Relaxed structures: Fm-3m NbC(100) on Pnma Ni2Si(100)

5 cells of NbC(100) on 2 of Ni2Si(100), with [031] along [001]; the film is strained by +4.5% and −1.1% in the plane and −0.4% along its normal. The learned potential PET-MAD placed the film on the substrate, for up to three pairs of terminations. DFT then relaxed up to 6 Å on each side of the interface, with the rest of the substrate held and the rest of the film rigid, and the same atoms of each slab alone.

The interface (30 C, 30 Nb, 40 Ni and 20 Si atoms), relaxed in r2SCAN+rVV10:
120
Lattice="0 6.9961 0 -7.396 0 0 0 0 38.4" pbc="T T F"
Ni -6.472 0.457 7.172
Ni -2.774 0.457 7.172
Si -6.471 2.733 7.257
Si -2.773 2.733 7.257
Si -4.623 6.284 7.637
Si -0.925 6.284 7.637
Ni -4.623 3.982 7.767
Ni -0.925 3.982 7.767
Ni -4.623 1.614 8.329
Ni -0.925 1.614 8.329
Ni -6.471 5.438 8.729
Ni -2.773 5.438 8.729
Si -6.47 0.747 9.49
Si -2.772 0.747 9.49
Ni -6.471 3.05 9.528
Ni -2.773 3.05 9.528
Si -4.621 4.261 10.036
Si -0.923 4.261 10.036
Ni -4.622 6.555 10.115
Ni -0.924 6.555 10.115
Ni -4.623 1.965 10.822
Ni -0.925 1.965 10.822
Ni -6.472 4.97 11.227
Ni -2.774 4.97 11.227
Ni -6.472 0.415 11.799
Ni -2.774 0.415 11.799
Si -6.471 2.7 12.006
Si -2.773 2.7 12.006
Si -4.622 6.198 12.409
Si -0.924 6.198 12.409
Ni -4.622 3.917 12.595
Ni -0.924 3.917 12.595
Ni -4.613 1.429 13.269
Ni -0.945 1.423 13.299
Ni -6.471 5.543 13.651
Ni -2.778 5.541 13.682
Ni -6.481 3.042 14.268
Ni -2.781 3.043 14.262
Si -6.478 0.77 14.477
Si -2.782 0.793 14.555
Si -0.919 4.257 14.827
Si -4.607 4.237 14.905
Ni -4.622 6.533 15.072
Ni -0.932 6.549 15.09
Ni -4.678 1.998 15.728
Ni -0.969 2.136 15.874
Ni -6.497 4.965 16.032
Ni -2.642 4.849 16.144
Ni -6.538 0.464 16.681
Ni -2.79 0.372 16.753
Si -2.88 2.565 17.124
Si -6.598 2.786 17.229
Ni -4.595 3.978 17.268
Si -0.901 5.935 17.331
Si -4.807 6.295 17.379
Ni -4.791 1.619 18.227
Ni -0.847 1.078 18.283
Ni -1.32 3.641 18.293
Ni -6.502 4.897 18.416
Ni -2.946 5.682 18.45
C -0.293 0.613 20.113
C -4.718 1.943 20.11
C -1.763 3.385 20.146
Nb -2.559 1.271 20.178
Nb -6.894 2.652 20.181
Nb -3.988 4.033 20.198
C -6.191 4.781 20.226
Nb -0.991 5.552 20.23
C -3.237 6.154 20.227
Nb -5.442 6.852 20.228
C -2.501 1.277 22.334
C -6.94 2.672 22.335
Nb -1.748 3.373 22.334
C -3.974 4.064 22.339
Nb -0.254 0.582 22.382
Nb -4.736 1.973 22.376
Nb -6.191 4.758 22.373
C -1.019 5.477 22.366
Nb -3.268 6.173 22.379
C -5.456 6.869 22.354
C -0.277 0.574 24.592
Nb -2.502 1.273 24.598
C -4.71 1.97 24.587
Nb -6.929 2.666 24.594
C -1.759 3.372 24.586
Nb -3.979 4.075 24.595
C -6.197 4.77 24.601
Nb -1.011 5.468 24.602
C -3.228 6.169 24.601
Nb -5.466 6.873 24.587
Nb -0.278 0.572 26.808
C -2.497 1.272 26.808
Nb -4.715 1.971 26.808
C -6.934 2.671 26.808
Nb -1.757 3.37 26.808
C -3.976 4.07 26.808
Nb -6.195 4.77 26.808
C -1.017 5.469 26.808
Nb -3.236 6.169 26.808
C -5.455 6.869 26.808
Nb -2.495 1.273 28.996
Nb -6.933 2.672 28.996
Nb -3.974 4.071 28.996
Nb -1.016 5.47 28.996
Nb -5.454 6.87 28.996
C -0.277 0.572 29.059
C -4.715 1.971 29.059
C -1.756 3.37 29.059
C -6.194 4.769 29.059
C -3.235 6.169 29.059
Nb -0.276 0.575 31.108
Nb -4.713 1.974 31.108
Nb -1.755 3.374 31.108
Nb -6.192 4.773 31.108
Nb -3.234 6.172 31.108
C -2.494 1.272 31.313
C -6.931 2.671 31.313
C -3.973 4.07 31.313
C -1.014 5.47 31.313
C -5.452 6.869 31.313

The strained slab of Fm-3m NbC(100) alone (30 C and 30 Nb atoms), relaxed in r2SCAN+rVV10:
60
Lattice="0 6.9961 0 -7.396 0 0 0 0 25.6" pbc="T T F"
C -0.276 0.547 7.222
C -4.714 1.946 7.222
C -1.756 3.346 7.222
C -6.193 4.745 7.222
C -3.235 6.144 7.222
Nb -2.495 1.247 7.38
Nb -6.933 2.646 7.38
Nb -3.974 4.045 7.38
Nb -1.016 5.445 7.38
Nb -5.454 6.844 7.38
C -2.495 1.247 9.437
C -6.933 2.646 9.437
C -3.974 4.045 9.437
C -1.016 5.445 9.437
C -5.454 6.844 9.437
Nb -0.276 0.547 9.506
Nb -4.714 1.946 9.506
Nb -1.756 3.346 9.506
Nb -6.193 4.745 9.506
Nb -3.235 6.144 9.506
C -0.277 0.547 11.716
Nb -2.495 1.247 11.673
C -4.714 1.946 11.716
Nb -6.933 2.646 11.673
C -1.756 3.346 11.716
Nb -3.975 4.045 11.673
C -6.193 4.745 11.716
Nb -1.016 5.445 11.673
C -3.235 6.144 11.716
Nb -5.454 6.844 11.673
Nb -0.276 0.547 13.916
C -2.495 1.247 13.916
Nb -4.714 1.946 13.916
C -6.933 2.646 13.916
Nb -1.756 3.346 13.916
C -3.974 4.045 13.916
Nb -6.193 4.745 13.916
C -1.016 5.444 13.916
Nb -3.235 6.144 13.916
C -5.454 6.844 13.916
Nb -2.494 1.248 16.104
Nb -6.931 2.647 16.104
Nb -3.973 4.046 16.104
Nb -1.015 5.446 16.104
Nb -5.452 6.845 16.104
C -0.276 0.547 16.167
C -4.713 1.946 16.167
C -1.755 3.345 16.167
C -6.192 4.745 16.167
C -3.234 6.144 16.167
Nb -0.274 0.55 18.216
Nb -4.712 1.95 18.216
Nb -1.753 3.349 18.216
Nb -6.191 4.748 18.216
Nb -3.233 6.147 18.216
C -2.492 1.247 18.421
C -6.93 2.646 18.421
C -3.971 4.045 18.421
C -1.013 5.445 18.421
C -5.45 6.844 18.421

The interface (30 C, 30 Nb, 40 Ni and 20 Si atoms), relaxed in r2SCAN+rVV10:
120
Lattice="0 6.9961 0 -7.396 0 0 0 0 38.4" pbc="T T F"
Ni -6.471 4.843 6.951
Ni -2.773 4.843 6.951
Ni -6.47 0.346 7.57
Ni -2.772 0.346 7.57
Si -6.469 2.627 7.604
Si -2.771 2.627 7.604
Si -4.62 6.073 7.656
Si -0.922 6.073 7.656
Ni -4.621 3.864 8.261
Ni -0.923 3.864 8.261
Ni -4.621 1.465 8.729
Ni -0.923 1.465 8.729
Ni -6.469 5.466 9.253
Ni -2.771 5.466 9.253
Si -6.469 0.732 9.932
Si -2.771 0.732 9.932
Ni -6.471 3.023 9.895
Ni -2.773 3.023 9.895
Si -4.621 4.254 10.494
Si -0.923 4.254 10.494
Ni -4.621 6.543 10.58
Ni -0.923 6.543 10.58
Ni -4.624 1.973 11.225
Ni -0.926 1.973 11.225
Ni -6.472 4.97 11.667
Ni -2.774 4.97 11.667
Ni -6.471 0.418 12.246
Ni -2.773 0.418 12.246
Si -6.471 2.7 12.433
Si -2.773 2.7 12.433
Si -4.622 6.198 12.836
Si -0.924 6.198 12.836
Ni -4.622 3.917 13.023
Ni -0.924 3.917 13.023
Ni -4.64 1.44 13.723
Ni -0.911 1.433 13.693
Ni -6.467 5.552 14.113
Ni -2.769 5.568 14.063
Ni -6.493 3.069 14.721
Ni -2.816 3.064 14.691
Si -2.763 0.785 14.934
Si -6.481 0.816 15.003
Si -0.926 4.25 15.302
Si -4.664 4.287 15.277
Ni -0.888 6.524 15.514
Ni -4.63 6.584 15.497
Ni -1.01 2.043 16.109
Ni -4.661 2.107 16.263
Ni -2.792 4.945 16.383
Ni -6.478 4.93 16.646
Ni -2.684 0.358 17.142
Ni -6.478 0.406 17.251
Si -6.64 2.705 17.416
Si -2.839 2.841 17.502
Si -4.574 5.977 17.674
Si -0.899 6.098 17.782
Ni -1.046 1.814 18.536
Ni -4.963 3.751 18.486
Ni -4.463 1.126 18.581
Ni -2.671 4.976 18.702
C -4.008 0.801 20.386
Nb -6.285 1.467 20.427
C -1.036 2.148 20.378
Nb -3.183 2.835 20.403
C -5.479 3.606 20.351
Nb -0.234 4.286 20.409
Nb -4.853 5.751 20.429
C -6.948 6.35 20.368
Nb -1.717 0.017 20.461
C -2.504 4.961 20.497
C -0.285 4.269 22.542
C -1.769 0.068 22.585
Nb -3.964 0.763 22.582
C -6.219 1.48 22.566
Nb -1.061 2.178 22.586
C -3.248 2.865 22.562
Nb -5.427 3.557 22.565
Nb -2.519 4.957 22.585
C -4.743 5.673 22.577
Nb -6.988 6.387 22.632
Nb -1.779 0.079 24.812
C -3.992 0.773 24.811
Nb -6.198 1.468 24.811
C -1.03 2.172 24.809
Nb -3.27 2.87 24.83
C -5.47 3.569 24.808
Nb -0.29 4.268 24.816
C -2.511 4.966 24.829
Nb -4.723 5.665 24.817
C -6.945 6.365 24.827
C -1.771 0.071 27.03
Nb -3.99 0.77 27.03
C -6.209 1.47 27.03
Nb -1.032 2.17 27.03
C -3.25 2.869 27.03
Nb -5.469 3.569 27.03
C -0.292 4.268 27.03
Nb -2.511 4.968 27.03
C -4.73 5.668 27.03
Nb -6.948 6.367 27.03
Nb -1.77 0.072 29.218
Nb -6.207 1.471 29.218
Nb -3.249 2.87 29.218
Nb -0.291 4.27 29.218
Nb -4.728 5.669 29.218
C -3.989 0.77 29.281
C -1.031 2.169 29.281
C -5.468 3.569 29.281
C -2.51 4.968 29.281
C -6.948 6.367 29.281
Nb -3.988 0.774 31.331
Nb -1.029 2.173 31.331
Nb -5.467 3.572 31.331
Nb -2.509 4.971 31.331
Nb -6.946 6.371 31.331
C -1.768 0.071 31.535
C -6.206 1.47 31.535
C -3.247 2.87 31.535
C -0.289 4.269 31.535
C -4.726 5.668 31.535

The interface (30 C, 30 Nb, 40 Ni and 20 Si atoms), relaxed in r2SCAN+rVV10:
120
Lattice="0 6.9961 0 -7.396 0 0 0 0 38.4" pbc="T T F"
Ni -4.62 1.722 7.092
Ni -0.922 1.722 7.092
Ni -6.47 4.984 7.377
Ni -2.772 4.984 7.377
Si -6.47 2.739 7.928
Si -2.772 2.739 7.928
Si -4.62 6.193 8.022
Si -0.922 6.193 8.022
Ni -6.47 0.436 8.141
Ni -2.772 0.436 8.141
Ni -4.62 3.917 8.632
Ni -0.922 3.917 8.632
Ni -4.621 1.501 9.409
Ni -0.923 1.501 9.409
Ni -6.469 5.511 9.733
Ni -2.771 5.511 9.733
Ni -6.471 3.04 10.294
Ni -2.772 3.04 10.294
Si -6.47 0.74 10.52
Si -2.772 0.74 10.52
Si -4.621 4.264 10.9
Si -0.923 4.264 10.9
Ni -4.621 6.542 11.154
Ni -0.923 6.542 11.154
Ni -4.624 2.028 11.776
Ni -0.926 2.028 11.776
Ni -6.471 4.943 12.163
Ni -2.773 4.943 12.163
Ni -6.471 0.418 12.792
Ni -2.773 0.418 12.792
Si -6.471 2.7 12.979
Si -2.773 2.7 12.979
Si -4.618 6.192 13.39
Si -0.934 6.193 13.393
Ni -4.613 3.908 13.604
Ni -0.928 3.91 13.587
Ni -0.994 1.427 14.228
Ni -4.543 1.416 14.251
Ni -6.47 5.509 14.595
Ni -2.791 5.548 14.649
Ni -2.761 3.035 15.23
Ni -6.438 3.095 15.24
Si -6.466 0.817 15.339
Si -2.785 0.775 15.782
Si -4.554 4.267 15.909
Si -0.932 4.295 15.861
Ni -0.89 6.574 15.931
Ni -4.687 6.567 16.022
Ni -0.842 2.062 16.687
Ni -4.656 2.014 16.79
Ni -6.384 4.995 17.1
Ni -2.81 5.382 17.191
Ni -6.523 0.504 17.593
Si -2.72 2.931 17.57
Si -6.474 2.665 18.225
Ni -0.889 4.03 18.224
Si -0.892 6.226 18.159
Ni -2.704 0.723 18.28
Si -4.796 6.293 18.345
Ni -4.499 3.936 18.422
C -0.882 5.12 20.014
C -2.387 0.926 20.189
Nb -4.535 1.648 20.24
C -6.79 2.315 20.174
C -5.323 6.503 20.184
C -3.854 3.71 20.252
Nb -6.228 4.46 20.314
Nb -2.983 5.759 20.261
Nb -0.174 0.314 20.371
Nb -1.682 2.933 20.379
C -4.594 1.625 22.402
Nb -3.849 3.718 22.442
C -6.078 4.428 22.448
Nb -0.915 5.139 22.443
C -3.124 5.819 22.432
Nb -5.334 6.517 22.422
C -0.143 0.222 22.483
Nb -2.372 0.88 22.454
Nb -6.847 2.362 22.451
C -1.655 3.032 22.469
Nb -0.152 0.229 24.657
C -2.389 0.923 24.668
Nb -4.604 1.623 24.676
C -6.813 2.325 24.673
Nb -1.646 3.017 24.658
C -3.863 3.724 24.671
Nb -6.077 4.419 24.658
C -0.906 5.121 24.659
Nb -3.13 5.825 24.67
C -5.339 6.524 24.664
C -0.164 0.226 26.887
Nb -2.383 0.926 26.887
C -4.602 1.626 26.887
Nb -6.821 2.325 26.887
C -1.643 3.025 26.887
Nb -3.862 3.724 26.887
C -6.081 4.424 26.887
Nb -0.904 5.124 26.887
C -3.123 5.823 26.887
Nb -5.341 6.523 26.887
Nb -0.163 0.227 29.075
C -2.382 0.926 29.138
Nb -4.601 1.627 29.075
C -6.82 2.325 29.138
Nb -1.642 3.026 29.075
C -3.861 3.724 29.138
Nb -6.08 4.425 29.075
C -0.903 5.124 29.138
Nb -3.121 5.824 29.075
C -5.341 6.523 29.138
Nb -2.381 0.929 31.187
Nb -6.818 2.329 31.187
Nb -3.86 3.728 31.187
Nb -0.902 5.127 31.187
Nb -5.339 6.526 31.187
C -0.161 0.227 31.392
C -4.599 1.626 31.392
C -1.64 3.025 31.392
C -6.078 4.424 31.392
C -3.119 5.824 31.392
